Relaxed crystal structures

KCd4P3 (P4/mmm), relaxed in r2SCAN+rVV10:
{"group": "P4/mmm", "cell": {"a": 4.369, "c": 10.193}, "sites": [["K", "1a", 0, 0, 0], ["Cd", "4i", 0, 0.5, 0.331], ["P", "1b", 0, 0, 0.5], ["P", "2h", 0.5, 0.5, 0.1897]]}

Ca2Mg2CuP3 (P63/mmc), relaxed in r2SCAN+rVV10:
{"group": "P6_3/mmc", "cell": {"a": 4.133, "c": 21.672}, "sites": [["Ca", "4e", 0, 0, 0.1617], ["Cu", "2c", "1/3", "2/3", 0.25], ["Mg", "4f", "1/3", "2/3", 0.9569], ["P", "4f", "1/3", "2/3", 0.08], ["P", "2d", "1/3", "2/3", 0.75]]}

Ca3Cu2P2S (R-3m), relaxed in r2SCAN+rVV10:
{"group": "R-3m", "cell": {"a": 4.004, "c": 33.35}, "sites": [["Ca", "3a", 0, 0, 0], ["Ca", "6c", 0, 0, 0.1175], ["Cu", "6c", 0, 0, 0.3921], ["P", "6c", 0, 0, 0.2746], ["S", "3b", 0, 0, 0.5]]}

Ca3Cu2P2S (P63/mmc), relaxed in r2SCAN+rVV10:
{"group": "P6_3/mmc", "cell": {"a": 3.99, "c": 22.555}, "sites": [["Ca", "2a", 0, 0, 0], ["Ca", "4e", 0, 0, 0.1742], ["Cu", "4f", "1/3", "2/3", 0.9128], ["P", "4f", "1/3", "2/3", 0.087], ["S", "2d", "1/3", "2/3", 0.75]]}

Sr2Mg2CuP3 (P63/mmc), relaxed in r2SCAN+rVV10:
{"group": "P6_3/mmc", "cell": {"a": 4.211, "c": 22.891}, "sites": [["Sr", "4e", 0, 0, 0.1595], ["Cu", "2c", "1/3", "2/3", 0.25], ["Mg", "4f", "1/3", "2/3", 0.9593], ["P", "4f", "1/3", "2/3", 0.0749], ["P", "2d", "1/3", "2/3", 0.75]]}

Li3La2P3 (R-3m), relaxed in r2SCAN+rVV10:
{"group": "R-3m", "cell": {"a": 4.242, "c": 31.177}, "sites": [["Li", "3a", 0, 0, 0], ["Li", "6c", 0, 0, 0.3638], ["La", "6c", 0, 0, 0.1102], ["P", "6c", 0, 0, 0.2809], ["P", "3b", 0, 0, 0.5]]}

Li3La2P3 (R-3m), relaxed in r2SCAN:
{"group": "R-3m", "cell": {"a": 4.256, "c": 31.265}, "sites": [["Li", "3a", 0, 0, 0], ["Li", "6c", 0, 0, 0.3637], ["La", "6c", 0, 0, 0.1101], ["P", "6c", 0, 0, 0.2809], ["P", "3b", 0, 0, 0.5]]}

Sr3Cu2P2Se (R-3m), relaxed in r2SCAN+rVV10:
{"group": "R-3m", "cell": {"a": 4.154, "c": 36.432}, "sites": [["Sr", "3a", 0, 0, 0], ["Sr", "6c", 0, 0, 0.1149], ["Cu", "6c", 0, 0, 0.3908], ["P", "6c", 0, 0, 0.2759], ["Se", "3b", 0, 0, 0.5]]}

Ca3Mg5Cu2P6 (P3m1), relaxed in r2SCAN+rVV10:
{"group": "P3m1", "cell": {"a": 4.111, "c": 21.175}, "sites": [["Ca", "1a", 0, 0, 0.1677], ["Ca", "1a", 0, 0, 0.3491], ["Ca", "1a", 0, 0, 0.8361], ["Mg", "1a", 0, 0, 0.6699], ["Mg", "1c", "2/3", "1/3", 0.0462], ["Mg", "1c", "2/3", "1/3", 0.4712], ["Mg", "1b", "1/3", "2/3", 0.5599], ["Mg", "1b", "1/3", "2/3", 0.958], ["Cu", "1b", "1/3", "2/3", 0.2588], ["Cu", "1c", "2/3", "1/3", 0.7341], ["P", "1b", "1/3", "2/3", 0.0853], ["P", "1c", "2/3", "1/3", 0.2599], ["P", "1b", "1/3", "2/3", 0.4346], ["P", "1c", "2/3", "1/3", 0.5991], ["P", "1b", "1/3", "2/3", 0.7499], ["P", "1c", "2/3", "1/3", 0.9212]]}

Ca2CuCd2P3 (P63/mmc), relaxed in r2SCAN+rVV10:
{"group": "P6_3/mmc", "cell": {"a": 4.166, "c": 21.804}, "sites": [["Ca", "4e", 0, 0, 0.1628], ["Cu", "2c", "1/3", "2/3", 0.25], ["Cd", "4f", "1/3", "2/3", 0.956], ["P", "4f", "1/3", "2/3", 0.0853], ["P", "2d", "1/3", "2/3", 0.75]]}

Ca2CuCd2P3 (P-6m2), relaxed in r2SCAN+rVV10:
{"group": "P-6m2", "cell": {"a": 4.227, "c": 21.847}, "sites": [["Ca", "2g", 0, 0, 0.1057], ["Ca", "2g", 0, 0, 0.3963], ["Cd", "1c", "1/3", "2/3", 0], ["Cd", "1f", "2/3", "1/3", 0.5], ["Cd", "2h", "1/3", "2/3", 0.2856], ["Cu", "2i", "2/3", "1/3", 0.1889], ["P", "1e", "2/3", "1/3", 0], ["P", "1d", "1/3", "2/3", 0.5], ["P", "2h", "1/3", "2/3", 0.1695], ["P", "2i", "2/3", "1/3", 0.3333]]}

Ca2Mg2CuP3 (P-6m2), relaxed in r2SCAN+rVV10:
{"group": "P-6m2", "cell": {"a": 4.193, "c": 21.532}, "sites": [["Ca", "2g", 0, 0, 0.1056], ["Ca", "2g", 0, 0, 0.3954], ["Mg", "1c", "1/3", "2/3", 0], ["Mg", "1f", "2/3", "1/3", 0.5], ["Mg", "2h", "1/3", "2/3", 0.2828], ["Cu", "2i", "2/3", "1/3", 0.1951], ["P", "1e", "2/3", "1/3", 0], ["P", "1d", "1/3", "2/3", 0.5], ["P", "2h", "1/3", "2/3", 0.169], ["P", "2i", "2/3", "1/3", 0.3291]]}
